RbHg2AsSe (I-4m2)

RbHg2AsSe was modelled from RbCd2AsSe (I-4m2; itself a randomly generated crystal) by replacing Cd by Hg.

Structure relaxed by PBEsol in the program GPAW. Relaxed separately: the machine-learned potential MACE-MPA-0 and LDA (VASP).

Computing times, on virtual CPUs of a shared server
Method | k-points | One run
PBEsol (GPAW) | 8×8×8 | 2.5 min on 4 CPUs
LDA (VASP) | 8×8×8 | not given
MACE-MPA-0 | n/a | under 1 s on 1 CPU
One run is the wall time to compute the 5-atom cell from scratch, at fixed geometry with those k-points, plus any analysis of its bands, orbitals and charges, which differs between methods.

A machine-learned potential finds that this structure, once disturbed, distorts and gains at least 23 meV per atom.

The crystal is tetragonal (I-4m2). Its primitive cell in fractional coordinates:
a, b, c = 4.713, 4.713, 8.267 Å; α, β, γ = 106.56°, 73.44°, 90°
As 0.5 0.5 0
Se 0.25 0.25 0.5
Rb 0.75 0.75 0.5
Hg 0.424 0.076 0.1519
Hg 0.076 0.424 0.8481

Rb has 4 Se at 3.33 Å; Hg has 2 As at 2.62 and 1 Se at 2.63 Å.

At 0 K, MACE-MPA-0 finds a vibration that is very soft or unstable.

Property | PBEsol | MACE-MPA-0 | LDA
Formation energy (eV/atom) | −0.310 | −0.328 | −0.295
Volume per atom (Å³) | 33.62 | 36.47 | 32.32

It has no band gap in PBEsol.